Relaxed point defects in Cd3Te2Se (Cc)

Each is one defect in a periodic cell, named by the atoms that it adds and removes. Nearby atoms may have rearranged, and its site needn't be the most stable one. Unless it was free, the lattice is the bulk crystal's, which may come from another functional.

In in place of one Cd atom (Cd23InSe8Te16, charge +1), loosely relaxed in r2SCAN+rVV10:
48
Lattice="-6.495 6.7655 7.3554 -6.495 -6.7655 7.3554 9.12 6.7655 7.3646" pbc="T T T"
Cd -1.277 -1.049 3.651
In -1.305 3.284 3.789
Se -2.524 1.125 4.654
Te 1.335 3.421 4.67
Cd -6.481 -5.774 7.351
Cd -2.582 1.048 7.375
Cd -2.588 -3.249 7.474
Cd -6.345 -1.091 7.488
Cd -6.519 3.512 7.486
Cd 1.27 3.503 7.527
Cd -2.441 5.616 7.529
Cd 5.339 5.624 7.481
Se -3.841 -1.081 8.338
Te 3.948 3.342 8.342
Te 0.051 1.129 8.36
Te -3.853 3.345 8.358
Se 0.061 5.69 8.368
Se 7.845 5.68 8.36
Cd -3.884 -0.994 10.999
Cd 0.021 5.755 11.039
Cd -7.626 1.166 11.144
Cd 3.887 3.258 11.15
Cd -3.755 7.858 11.133
Cd 0.145 1.122 11.179
Cd -3.885 3.258 11.175
Cd 4.032 7.914 11.159
Cd -0.007 10.017 11.159
Te -1.263 -1.156 12.025
Te -9.047 -1.146 12.028
Se -5.141 1.086 12.039
Te -9.058 3.426 12.019
Te -1.212 3.429 12.043
Te -5.154 5.616 12.037
Te 2.668 5.628 12.046
Se -1.261 7.856 12.031
Te 2.662 10.191 12.042
Se 2.66 1.088 12.052
Cd -5.181 1.031 14.707
Cd -1.294 7.797 14.694
Cd -1.35 3.507 14.844
Cd -5.043 5.623 14.852
Te -10.34 1.146 15.681
Te -2.542 1.13 15.713
Te -6.429 3.339 15.708
Te 1.363 3.348 15.724
Se -2.536 5.692 15.722
Te 1.344 7.913 15.709
Cd -2.618 5.736 18.375

In in place of one Cd atom (Cd23InSe8Te16, charge -1), loosely relaxed in r2SCAN+rVV10:
48
Lattice="-6.495 6.7655 7.3554 -6.495 -6.7655 7.3554 9.12 6.7655 7.3646" pbc="T T T"
Cd -1.322 3.209 3.552
Cd -1.316 -1.033 3.704
Se -2.539 1.115 4.646
Te 1.297 3.361 4.676
In -5.548 0.307 6.882
Cd -2.545 1.01 7.367
Cd 1.26 3.515 7.476
Cd -2.534 5.627 7.453
Cd 5.376 5.618 7.547
Cd -2.628 -3.291 7.559
Cd -6.597 3.575 7.553
Te 3.941 3.331 8.325
Se -0.005 5.688 8.276
Te 0.09 1.128 8.374
Te -3.866 3.338 8.393
Se 7.874 5.804 8.396
Se -3.707 -1.127 8.527
Cd -0.083 5.65 10.933
Cd -3.845 -1.109 11.144
Cd 3.897 3.172 11.135
Cd 4.027 7.758 11.133
Cd -7.708 1.098 11.249
Cd 0.165 1.116 11.191
Cd -3.945 3.207 11.2
Cd -3.775 7.869 11.165
Cd 0.01 9.972 11.205
Te 2.522 5.487 11.887
Te -9.068 -1.227 12.007
Se -1.26 7.789 12.019
Te -1.192 -1.178 12.094
Se -5.171 1.023 12.053
Se 2.665 1.028 12.084
Te -9.07 3.423 12.077
Te -1.279 3.364 12.059
Te -5.166 5.59 12.06
Te 2.675 10.12 12.065
Cd -5.148 1.019 14.717
Cd -1.367 7.746 14.688
Cd 2.499 1.275 14.771
Cd -1.103 3.506 14.893
Cd -5.055 5.587 14.874
Te 1.568 3.771 15.568
Te -10.422 1.114 15.706
Te -2.487 1.175 15.681
Te -6.43 3.299 15.739
Se -2.546 5.613 15.723
Te 1.223 7.958 15.797
Cd -2.597 5.686 18.398

In in place of one Cd atom (Cd23InSe8Te16, atomic moments summing to 0.6 μB), relaxed in HSE06:
48
Lattice="-6.495 6.7655 7.3554 -6.495 -6.7655 7.3554 9.12 6.7655 7.3646" pbc="T T T"
Cd -1.29 -1.037 3.665
In -1.299 3.258 3.79
Se -2.577 1.08 4.691
Te 1.397 3.426 4.692
Cd -2.594 1.027 7.381
Cd -2.599 -3.252 7.477
Cd -6.348 -1.097 7.463
Cd -6.515 3.511 7.48
Cd 1.285 3.504 7.518
Cd -2.455 5.633 7.517
Cd 5.343 5.63 7.485
Se -3.855 -1.093 8.364
Te 0.047 1.136 8.362
Te -3.851 3.348 8.355
Te 3.961 3.345 8.354
Se 0.053 5.685 8.363
Se 7.854 5.683 8.364
Cd -3.864 -1.006 11.025
Cd 0.017 5.742 11.039
Cd 0.149 1.134 11.177
Cd -7.646 1.154 11.155
Cd -3.904 3.26 11.166
Cd 3.903 3.256 11.158
Cd -3.74 7.876 11.152
Cd 4.023 7.897 11.157
Cd -0.001 10.024 11.161
Te -9.078 -1.122 12.04
Te -1.235 -1.142 12.035
Se -5.148 1.084 12.036
Se 2.66 1.091 12.039
Te -9.046 3.425 12.027
Te -1.24 3.424 12.023
Te -5.153 5.626 12.032
Te 2.655 5.619 12.024
Se -1.239 7.853 12.038
Te 2.665 10.189 12.035
Cd -5.183 1.03 14.705
Cd 2.636 1.007 14.703
Cd -1.285 7.8 14.703
Cd -1.33 3.507 14.825
Cd -5.051 5.632 14.844
Te -2.544 1.139 15.704
Te -10.35 1.15 15.705
Te -6.434 3.344 15.708
Te 1.368 3.358 15.663
Se -2.54 5.684 15.71
Te 1.356 7.912 15.714
Cd -2.61 5.742 18.372

In in place of one Cd atom (Cd23InSe8Te16, charge -1), relaxed in HSE06:
48
Lattice="-6.495 6.7655 7.3554 -6.495 -6.7655 7.3554 9.12 6.7655 7.3646" pbc="T T T"
Cd -1.249 -1.024 3.725
Te 0.987 3.425 4.586
Se -2.532 0.981 4.83
Cd -6.411 -5.769 7.325
Cd 1.303 3.507 7.328
Cd -6.244 -1.06 7.44
Cd -2.611 -3.283 7.488
Cd -2.518 0.956 7.46
Cd -6.508 3.514 7.465
Cd 5.38 5.626 7.51
Cd -2.417 5.653 7.588
Te -3.828 3.323 8.333
Te 3.952 3.343 8.327
Te 0.14 1.132 8.374
Se 0.112 5.674 8.376
Se 7.892 5.689 8.394
Se -3.804 -1.119 8.457
Cd -0.008 5.787 11.033
Cd -3.899 3.266 11.126
Cd 3.876 3.263 11.143
Cd -3.98 -1.178 11.158
Cd 0.169 1.096 11.171
Cd -7.616 1.199 11.178
Cd 4.086 7.865 11.164
Cd -0.011 10.039 11.187
Cd -3.857 8.076 11.287
Te -1.28 -1.148 12.049
Se -5.113 1.098 12.032
Se 2.681 1.061 12.019
Te -9.075 3.439 12.03
Te -1.217 3.418 11.957
Te -5.099 5.63 12.048
Te 2.637 5.639 12.003
Te 2.663 10.19 12.026
Te -8.959 -1.031 12.145
Se -1.29 7.882 12.052
Cd -5.174 1.033 14.698
Cd -1.183 3.485 14.742
Cd -1.261 7.79 14.727
Cd -4.994 5.605 14.86
Te 1.532 3.377 15.542
Te -2.523 1.151 15.671
Te -6.427 3.341 15.721
Se -2.468 5.637 15.713
Te 1.386 7.912 15.721
Te -10.319 1.138 15.801
In -0.272 3.264 17.918
Cd -2.465 5.744 18.42

Br in place of one Se atom (BrCd24Se7Te16, charge -1), loosely relaxed in r2SCAN+rVV10:
48
Lattice="-6.495 6.7655 7.3554 -6.495 -6.7655 7.3554 9.12 6.7655 7.3646" pbc="T T T"
Cd -1.381 -1.046 3.641
Cd -1.257 3.272 3.614
Se -2.583 1.173 4.465
Te 1.279 3.326 4.832
Cd -2.384 1.313 7.097
Br -3.495 -1.144 7.197
Cd -6.555 3.507 7.445
Cd 5.315 5.641 7.425
Cd -2.472 5.62 7.468
Cd 1.285 3.497 7.614
Se 7.835 5.7 8.312
Te 0.05 1.105 8.44
Te -3.871 3.323 8.356
Te 3.977 3.351 8.385
Se 0.024 5.695 8.392
Cd -5.82 -1.084 8.8
Cd -7.578 1.036 10.944
Cd -4.23 -1.023 10.952
Cd 0.129 5.739 11.057
Cd -3.929 3.207 11.203
Cd 3.767 3.394 11.2
Cd 3.928 7.773 11.199
Cd -3.768 7.911 11.194
Cd 0.062 1.068 11.276
Cd -0.091 10.082 11.278
Te -9.054 3.267 11.743
Te -9.026 -1.162 11.992
Te -1.503 -1.136 11.986
Se 2.62 1.086 12.008
Te -1.257 3.443 12.03
Te -5.208 5.613 11.975
Se -1.263 7.826 12.033
Te 2.638 10.206 11.992
Se -5.236 1.161 12.216
Te 2.58 5.631 12.288
Cd -8.845 3.142 14.509
Cd 2.585 1.066 14.676
Cd -1.266 7.806 14.704
Cd -5.165 1.062 14.84
Cd -1.253 3.532 14.848
Cd -5.036 5.647 14.791
Te 1.427 7.799 15.501
Te 1.461 3.492 15.558
Te -10.374 1.136 15.706
Te -2.498 1.158 15.744
Se -2.541 5.694 15.708
Te -6.417 3.393 15.802
Cd -2.564 5.754 18.384

Br in place of one Se atom (BrCd24Se7Te16, atomic moments summing to 0.5 μB), relaxed in r2SCAN+rVV10:
48
Lattice="-6.495 6.7655 7.3554 -6.495 -6.7655 7.3554 9.12 6.7655 7.3646" pbc="T T T"
Cd -1.3 -1.031 3.588
Cd -1.367 3.192 3.732
Se -2.645 1.044 4.556
Te 1.283 3.326 4.701
Cd -2.327 1.266 7.134
Cd -6.477 3.536 7.389
Cd 5.369 5.629 7.393
Cd 1.342 3.563 7.505
Cd -2.428 5.617 7.455
Br -3.359 -1.114 8.074
Te -3.824 3.318 8.315
Se 7.88 5.692 8.281
Te 0.16 1.161 8.377
Te 3.99 3.379 8.376
Se 0.062 5.692 8.402
Cd -6.245 -1.124 8.46
Cd -4.287 -1.039 10.916
Cd -7.708 1.176 11.089
Cd -3.893 3.244 11.139
Cd 0.147 5.734 11.095
Cd -3.728 7.883 11.138
Cd 0.074 1.052 11.209
Cd 3.707 3.403 11.193
Cd 3.875 7.763 11.207
Cd -0.083 10.104 11.207
Te -1.514 -1.134 11.948
Te -9.141 3.447 11.88
Te -9.029 -1.154 11.985
Se 2.627 1.081 11.969
Te -1.234 3.421 12.001
Te -5.168 5.616 11.966
Se -1.234 7.848 12.001
Te 2.638 10.208 11.956
Se -5.228 1.158 12.069
Te 2.611 5.625 12.436
Cd 2.657 1.023 14.621
Cd -8.824 3.221 14.598
Cd -5.131 0.998 14.732
Cd -1.317 7.818 14.659
Cd -1.337 3.482 14.81
Cd -5.008 5.644 14.78
Te 1.335 7.979 15.641
Te -10.334 1.136 15.672
Te -2.51 1.098 15.739
Te -6.314 3.342 15.739
Te 1.347 3.289 15.656
Se -2.512 5.686 15.681
Cd -2.555 5.75 18.351

Br in place of one Se atom (BrCd48Se15Te32, charge +1), relaxed in r2SCAN+rVV10:
96
Lattice="5.1825 0 -14.7155 -15.615 0 -0.0092 -7.8075 13.5311 -0.0046" pbc="T T T"
Cd -6.433 3.321 -14.693
Cd -10.525 5.629 -14.683
Cd 1.257 3.502 -14.6
Cd -2.451 5.634 -14.614
Cd -10.462 10.313 -14.627
Cd -2.629 10.282 -14.604
Cd -14.204 12.387 -14.6
Cd -6.398 12.403 -14.594
Te -7.825 1.13 -13.707
Te 0.014 1.145 -13.712
Te -11.687 3.297 -13.714
Te -3.843 3.351 -13.702
Br -7.791 5.673 -13.716
Se 0.038 5.682 -13.713
Te -11.696 7.948 -13.707
Te -3.86 7.899 -13.706
Te -15.59 10.1 -13.726
Te -7.808 10.108 -13.707
Se -3.895 12.432 -13.711
Se -11.701 12.465 -13.718
Cd -11.72 12.509 -11.054
Cd -0.013 5.743 -11.05
Cd -3.917 12.504 -11.048
Cd -7.67 1.095 -10.889
Cd 0.116 1.133 -10.902
Cd -3.918 3.223 -10.892
Cd -11.778 3.251 -10.9
Cd -11.625 7.902 -10.887
Cd -3.771 7.931 -10.888
Cd -15.645 10.018 -10.922
Cd -7.821 10.048 -10.892
Cd -7.823 5.74 -10.763
Se -5.175 1.075 -10.021
Se 2.621 1.073 -10.028
Te -9.097 3.385 -10.048
Te -1.262 3.432 -10.038
Te -12.999 5.616 -10.039
Te -5.142 5.616 -10.041
Se -1.27 7.848 -10.033
Se -9.108 7.891 -10.027
Te -12.985 10.206 -10.044
Te -5.169 10.199 -10.03
Te -16.904 12.373 -10.038
Te -9.093 12.389 -10.034
Cd -13.022 1.011 -7.372
Cd -5.21 1.021 -7.355
Cd -16.927 7.792 -7.377
Cd -9.117 7.808 -7.349
Cd -9.132 3.499 -7.222
Cd -1.331 3.509 -7.23
Cd -12.891 5.632 -7.229
Cd -5.076 5.634 -7.209
Cd -13.04 10.289 -7.236
Cd -5.228 10.279 -7.223
Cd -16.793 12.391 -7.224
Cd -8.984 12.404 -7.22
Te -10.389 1.14 -6.368
Te -2.576 1.149 -6.356
Te -14.276 3.334 -6.387
Te -6.467 3.34 -6.371
Se -10.377 5.681 -6.379
Se -2.567 5.682 -6.36
Te -14.286 7.916 -6.382
Te -6.479 7.913 -6.365
Te -18.182 10.1 -6.373
Te -10.379 10.113 -6.37
Se -6.48 12.443 -6.354
Se -14.288 12.45 -6.358
Cd -2.618 5.742 -3.702
Cd -10.377 5.75 -3.724
Cd -14.315 12.52 -3.699
Cd -6.508 12.495 -3.695
Cd -10.276 1.12 -3.563
Cd -2.485 1.127 -3.55
Cd -14.355 3.218 -3.595
Cd -6.518 3.253 -3.564
Cd -14.199 7.937 -3.583
Cd -6.369 7.901 -3.553
Cd -18.244 10.023 -3.571
Cd -10.424 10.031 -3.572
Se -7.774 1.094 -2.681
Se 0.025 1.068 -2.687
Te -11.68 3.442 -2.741
Te -3.855 3.429 -2.684
Te -15.567 5.618 -2.738
Te -7.768 5.617 -2.693
Se -11.683 7.843 -2.72
Se -3.863 7.851 -2.679
Te -15.58 10.209 -2.7
Te -7.766 10.185 -2.687
Te -19.493 12.386 -2.687
Te -11.686 12.377 -2.682
Cd -11.6 7.969 -0.1
Cd -15.63 0.987 -0.047
Cd -7.793 1.023 -0.022
Cd -19.52 7.797 -0.03

Br in place of one Se atom (BrCd24Se7Te16, charge -1), loosely relaxed in HSE06:
48
Lattice="-6.495 6.7655 7.3554 -6.495 -6.7655 7.3554 9.12 6.7655 7.3646" pbc="T T T"
Cd -1.366 -1.046 3.644
Cd -1.259 3.266 3.624
Se -2.582 1.157 4.48
Te 1.283 3.312 4.832
Cd -2.376 1.319 7.101
Br -3.472 -1.151 7.17
Cd -6.548 3.5 7.446
Cd 5.309 5.64 7.441
Cd -2.478 5.621 7.461
Cd 1.287 3.492 7.606
Se 7.842 5.692 8.308
Te 0.062 1.115 8.432
Te -3.864 3.329 8.352
Te 3.972 3.341 8.371
Se 0.023 5.688 8.388
Cd -5.819 -1.087 8.787
Cd -4.238 -1.026 10.981
Cd -7.586 1.049 10.956
Cd 0.117 5.736 11.058
Cd -3.932 3.214 11.198
Cd 3.767 3.386 11.195
Cd 3.927 7.785 11.199
Cd -3.777 7.913 11.188
Cd 0.058 1.071 11.267
Cd -0.091 10.084 11.265
Te -9.062 3.295 11.769
Te -9.034 -1.161 11.984
Te -1.495 -1.138 11.999
Se 2.618 1.087 12.01
Te -1.267 3.436 12.027
Te -5.197 5.614 11.98
Se -1.269 7.834 12.027
Te 2.63 10.201 11.997
Se -5.233 1.177 12.215
Te 2.597 5.631 12.297
Cd -8.833 3.132 14.512
Cd 2.586 1.068 14.684
Cd -1.27 7.799 14.705
Cd -5.166 1.063 14.843
Cd -1.26 3.535 14.844
Cd -5.051 5.649 14.782
Te 1.431 7.812 15.514
Te 1.462 3.484 15.564
Te -10.371 1.134 15.7
Te -2.506 1.17 15.736
Se -2.556 5.691 15.705
Te -6.401 3.388 15.793
Cd -2.57 5.749 18.386

Br in place of one Se atom (BrCd24Se7Te16, atomic moments summing to 0.5 μB), relaxed in HSE06:
48
Lattice="-6.495 6.7655 7.3554 -6.495 -6.7655 7.3554 9.12 6.7655 7.3646" pbc="T T T"
Cd -1.298 -1.034 3.589
Cd -1.372 3.202 3.733
Se -2.629 1.05 4.564
Te 1.272 3.318 4.698
Cd -2.329 1.275 7.143
Cd -6.472 3.529 7.391
Cd 5.36 5.631 7.392
Cd 1.346 3.556 7.503
Cd -2.426 5.621 7.46
Br -3.359 -1.116 8.073
Te -3.82 3.326 8.316
Se 7.878 5.685 8.278
Cd -6.246 -1.124 8.42
Te 0.153 1.158 8.366
Te 3.99 3.379 8.38
Se 0.068 5.688 8.404
Cd -4.302 -1.046 10.93
Cd -7.71 1.176 11.089
Cd -3.891 3.248 11.138
Cd 0.132 5.733 11.101
Cd -3.731 7.884 11.134
Cd 0.068 1.054 11.199
Cd 3.722 3.392 11.196
Cd 3.887 7.776 11.208
Cd -0.083 10.104 11.198
Te -1.505 -1.136 11.945
Te -9.125 3.436 11.88
Te -9.029 -1.146 11.991
Se 2.622 1.078 11.975
Te -1.24 3.413 12.008
Te -5.165 5.619 11.966
Se -1.24 7.855 12.009
Te 2.631 10.208 11.963
Se -5.23 1.164 12.068
Te 2.608 5.63 12.398
Cd 2.657 1.024 14.629
Cd -8.822 3.213 14.597
Cd -5.127 1 14.733
Cd -1.313 7.817 14.672
Cd -1.332 3.484 14.813
Cd -5.017 5.644 14.773
Te -10.33 1.133 15.668
Te -2.51 1.103 15.742
Te -6.32 3.344 15.73
Te 1.353 3.291 15.668
Se -2.519 5.684 15.681
Te 1.341 7.978 15.652
Cd -2.554 5.747 18.357

Cl in place of one Te atom (Cd24ClSe8Te15, charge -1), relaxed in r2SCAN+rVV10:
48
Lattice="-6.495 6.7655 7.3554 -6.495 -6.7655 7.3554 9.12 6.7655 7.3646" pbc="T T T"
Cd -1.291 3.216 3.638
Cd -1.346 -1.095 3.668
Se -2.543 1.066 4.641
Te 1.321 3.505 4.729
Cd -5.948 -6.266 7.234
Cd -2.599 1.035 7.307
Cd -3.526 6.03 7.352
Cd -2.421 -3.008 7.547
Cd -6.479 -1.331 7.492
Cd 5.29 5.58 7.516
Cd -6.478 3.434 7.571
Cd 1.065 3.676 7.565
Te 0.064 1.118 8.278
Te 3.82 3.334 8.335
Se -0.333 5.785 8.277
Se -3.936 -1.034 8.351
Te -3.783 3.327 8.391
Se 7.786 5.583 8.384
Cd -0.002 5.75 10.896
Cd -3.891 -0.985 11.024
Cd 0.153 1.13 11.104
Cd -7.641 1.071 11.224
Cd -3.867 3.254 11.189
Cd 3.866 3.256 11.163
Cd 4.047 7.911 11.184
Cd 0.069 10.065 11.185
Cd -3.625 8.053 11.471
Se 2.648 1.049 11.923
Te -5.109 5.701 11.895
Te -9.02 -1.231 12.012
Te -1.248 -1.13 12.03
Te -1.181 3.431 12.029
Te 2.622 5.632 12.021
Se -5.129 1.11 12.1
Te -9.072 3.347 12.118
Se -1.093 7.87 12.135
Te 2.732 10.236 12.082
Cd -4.905 5.697 14.727
Cd -5.263 0.947 14.793
Cd -1.246 7.817 14.804
Cd -1.074 3.385 14.852
Te 1.628 2.925 15.588
Se -2.407 5.58 15.628
Te -2.568 1.128 15.71
Te -6.266 3.442 15.71
Te 1.395 7.809 15.766
Cl -9.631 1.712 16.321
Cd -2.498 5.768 18.293

Cl in place of one Te atom (Cd48ClSe16Te31, charge +1), relaxed in r2SCAN+rVV10:
96
Lattice="5.1825 0 -14.7155 -15.615 0 -0.0092 -7.8075 13.5311 -0.0046" pbc="T T T"
Cd -6.508 3.492 -14.575
Cd 1.3 3.541 -14.572
Cd -2.502 5.613 -14.573
Cd -10.286 5.687 -14.616
Cd -2.643 10.238 -14.618
Cd -10.477 10.301 -14.592
Cd -14.207 12.427 -14.574
Cd -6.406 12.356 -14.571
Cl -7.748 1.149 -13.691
Te 0.056 1.15 -13.722
Te -3.874 3.292 -13.705
Te -11.632 3.374 -13.688
Se -7.797 5.613 -13.695
Se 0.019 5.711 -13.714
Te -11.712 7.925 -13.717
Te -3.895 7.892 -13.71
Te -7.799 10.062 -13.722
Te -15.61 10.165 -13.706
Se -3.865 12.426 -13.702
Se -11.722 12.495 -13.699
Cd -7.809 5.772 -11.028
Cd 0.002 5.762 -11.048
Cd -11.7 12.479 -11.032
Cd -3.932 12.53 -11.021
Cd -7.66 1.138 -10.939
Cd 0.097 1.134 -10.912
Cd -11.756 3.227 -10.88
Cd -3.905 3.28 -10.895
Cd -11.583 7.884 -10.907
Cd -3.772 7.909 -10.903
Cd -15.639 9.993 -10.905
Cd -7.831 10.002 -10.912
Se -5.171 1.086 -10.088
Te -9.062 3.411 -10.113
Te -16.88 12.409 -10.126
Se 2.602 1.081 -10.009
Te -1.249 3.444 -10.03
Te -12.982 5.613 -10.045
Te -5.176 5.635 -10.036
Se -9.088 7.844 -10.009
Se -1.277 7.851 -10.01
Te -12.979 10.174 -10.044
Te -5.167 10.195 -10.043
Te -9.073 12.375 -10.036
Cd -5.224 1.021 -7.409
Cd -13.028 1.022 -7.344
Cd -9.108 3.498 -7.29
Cd -16.934 7.817 -7.346
Cd -9.126 7.753 -7.336
Cd -16.781 12.424 -7.298
Cd -1.333 3.532 -7.219
Cd -12.88 5.634 -7.233
Cd -5.078 5.64 -7.222
Cd -13.042 10.273 -7.237
Cd -5.227 10.273 -7.238
Cd -8.988 12.384 -7.219
Te -10.377 1.149 -6.384
Te -2.589 1.143 -6.381
Te -14.283 3.349 -6.365
Te -6.461 3.336 -6.374
Te -14.289 7.906 -6.365
Te -6.482 7.908 -6.356
Te -10.381 10.089 -6.36
Te -18.178 10.152 -6.361
Se -14.29 12.451 -6.387
Se -10.381 5.631 -6.337
Se -2.579 5.702 -6.339
Se -6.481 12.438 -6.348
Cd -10.428 5.695 -3.662
Cd -2.638 5.775 -3.681
Cd -14.3 12.509 -3.729
Cd -6.52 12.462 -3.699
Cd -10.249 1.131 -3.579
Cd -2.504 1.128 -3.57
Cd -14.352 3.298 -3.566
Cd -6.51 3.258 -3.563
Cd -14.193 7.926 -3.557
Cd -10.467 9.995 -3.556
Cd -6.389 7.873 -3.547
Cd -18.248 10.071 -3.546
Se -7.758 1.082 -2.688
Se 0.043 1.082 -2.704
Te -3.853 3.436 -2.664
Te -7.79 5.602 -2.666
Te -15.607 5.656 -2.696
Se -11.693 7.813 -2.67
Se -3.885 7.893 -2.668
Te -15.582 10.219 -2.681
Te -7.793 10.166 -2.695
Te -11.683 12.379 -2.67
Te -11.703 3.363 -2.641
Te -19.516 12.447 -2.647
Cd -15.874 1.032 -0.125
Cd -7.746 1.013 -0.039
Cd -11.707 7.734 -0.014
Cd -19.524 7.843 -0.023

Cl in place of one Te atom (Cd24ClSe8Te15, charge +1), relaxed in HSE06:
48
Lattice="-6.495 6.7655 7.3554 -6.495 -6.7655 7.3554 9.12 6.7655 7.3646" pbc="T T T"
Cd -1.313 -1.037 3.748
Cd -1.333 3.272 3.882
Te 1.376 3.414 4.622
Se -2.561 1.088 4.711
Cd -2.58 1.029 7.379
Cd 1.307 3.508 7.449
Cd -2.53 -3.238 7.507
Cd -6.331 -1.104 7.474
Cd -6.492 3.483 7.475
Cd -2.422 5.611 7.511
Cd 5.359 5.61 7.508
Te 0.067 1.146 8.334
Se -3.832 -1.117 8.377
Te 3.963 3.334 8.356
Te -3.837 3.369 8.379
Se 7.881 5.644 8.419
Se 0.071 5.695 8.354
Cd -3.851 -1.016 11.049
Cd 0.037 5.721 11.029
Cd 0.163 1.134 11.137
Cd -7.624 1.132 11.164
Cd -3.867 3.251 11.188
Cd 3.907 3.29 11.162
Cd -3.701 7.909 11.192
Cd 4.06 7.898 11.165
Cd 0.024 10.05 11.172
Te -1.218 -1.131 12.05
Se -5.125 1.087 12.04
Se 2.688 1.086 12.031
Te -1.202 3.417 12.046
Te -5.122 5.643 11.971
Te 2.667 5.632 12.042
Se -1.208 7.856 12.014
Te 2.683 10.182 12.043
Te -9.067 -1.097 12.08
Te -9.054 3.379 12.078
Cd 2.238 1.034 14.596
Cd -5.134 1.028 14.705
Cd -1.274 7.793 14.7
Cd -5.032 5.649 14.801
Cd -1.265 3.511 14.852
Te -2.501 1.141 15.714
Te -6.391 3.338 15.716
Se -2.528 5.678 15.71
Te 1.364 7.903 15.724
Cl -10.097 1.156 15.804
Te 1.411 3.381 15.776
Cd -2.57 5.708 18.377

Cl in place of one Te atom (Cd24ClSe8Te15, charge -1), loosely relaxed in HSE06:
48
Lattice="-6.495 6.7655 7.3554 -6.495 -6.7655 7.3554 9.12 6.7655 7.3646" pbc="T T T"
Cd -1.343 -1.102 3.668
Cd -1.286 3.208 3.668
Se -2.551 1.055 4.646
Te 1.321 3.499 4.735
Cd -5.975 -6.243 7.234
Cd -2.598 1.049 7.313
Cd -3.545 6.019 7.333
Cd -2.414 -3.013 7.538
Cd -6.46 -1.307 7.483
Cd 5.297 5.581 7.511
Cd -6.472 3.428 7.567
Cd 1.081 3.659 7.557
Te 0.062 1.119 8.28
Te 3.832 3.337 8.339
Se -0.284 5.776 8.292
Se -3.915 -1.033 8.354
Te -3.793 3.332 8.394
Se 7.784 5.563 8.388
Cd -0.006 5.752 10.914
Cd -3.886 -0.991 11.029
Cd 0.153 1.122 11.094
Cd -7.647 1.068 11.219
Cd -3.87 3.259 11.186
Cd 3.872 3.257 11.156
Cd 4.039 7.909 11.184
Cd 0.072 10.073 11.181
Cd -3.631 8.049 11.462
Se 2.654 1.047 11.908
Te -5.109 5.701 11.918
Te -9.03 -1.229 11.996
Te -1.251 -1.128 12.032
Te -1.191 3.416 12.017
Te 2.624 5.628 12.016
Se -5.133 1.111 12.092
Te -9.07 3.353 12.115
Se -1.103 7.884 12.137
Te 2.727 10.223 12.085
Cd -4.905 5.693 14.731
Cd -5.251 0.963 14.787
Cd -1.098 3.374 14.834
Cd -1.242 7.824 14.809
Te 1.596 2.977 15.607
Se -2.408 5.585 15.63
Te -2.565 1.118 15.721
Te -6.271 3.446 15.714
Te 1.398 7.815 15.767
Cl -9.62 1.709 16.315
Cd -2.504 5.751 18.292

Lu in place of one Cd atom (Cd23LuSe8Te16, charge -1), loosely relaxed in r2SCAN+rVV10:
48
Lattice="-6.495 6.7655 7.3554 -6.495 -6.7655 7.3554 9.12 6.7655 7.3646" pbc="T T T"
Cd -1.358 -1.103 3.748
Cd -1.337 3.239 3.822
Se -2.572 1.058 4.7
Te 1.333 3.398 4.719
Cd -5.647 4.758 6.915
Cd -2.589 0.928 7.349
Cd -2.642 -3.233 7.522
Cd 1.219 3.471 7.528
Cd 5.216 5.548 7.463
Cd -6.514 -0.953 7.577
Cd -2.487 5.584 7.551
Te 0.072 1.028 8.307
Te 3.899 3.237 8.335
Se -3.942 -1.109 8.378
Te -3.764 3.212 8.419
Se 0.047 5.674 8.395
Se 7.591 5.768 8.506
Cd -3.891 -1.06 11.038
Cd -7.654 1.066 10.964
Cd 0.057 1.112 11.1
Cd 3.928 3.274 11.128
Cd 0.047 5.727 11.05
Cd 4.073 7.779 11.083
Cd 0.002 9.914 11.145
Cd -3.897 3.185 11.203
Cd -3.75 7.864 11.288
Se 2.594 1.084 11.909
Te -1.244 -1.214 12.007
Te -9.037 -1.139 12.037
Se -5.194 1.031 12.037
Te -5.173 5.56 12.045
Te 2.653 9.994 11.98
Te -9.054 3.31 12.077
Te -1.23 3.407 12.07
Te 2.66 5.574 12.091
Se -1.246 7.789 12.122
Lu 2.633 0.763 14.619
Cd -5.254 1.029 14.687
Cd -1.074 7.744 14.82
Cd -1.212 3.432 14.89
Cd -4.897 5.569 14.852
Te -2.609 1.111 15.637
Te 1.537 8.282 15.592
Te 1.469 3.328 15.727
Te -6.45 3.358 15.694
Te -10.308 1.159 15.821
Se -2.42 5.636 15.759
Cd -2.621 5.609 18.447
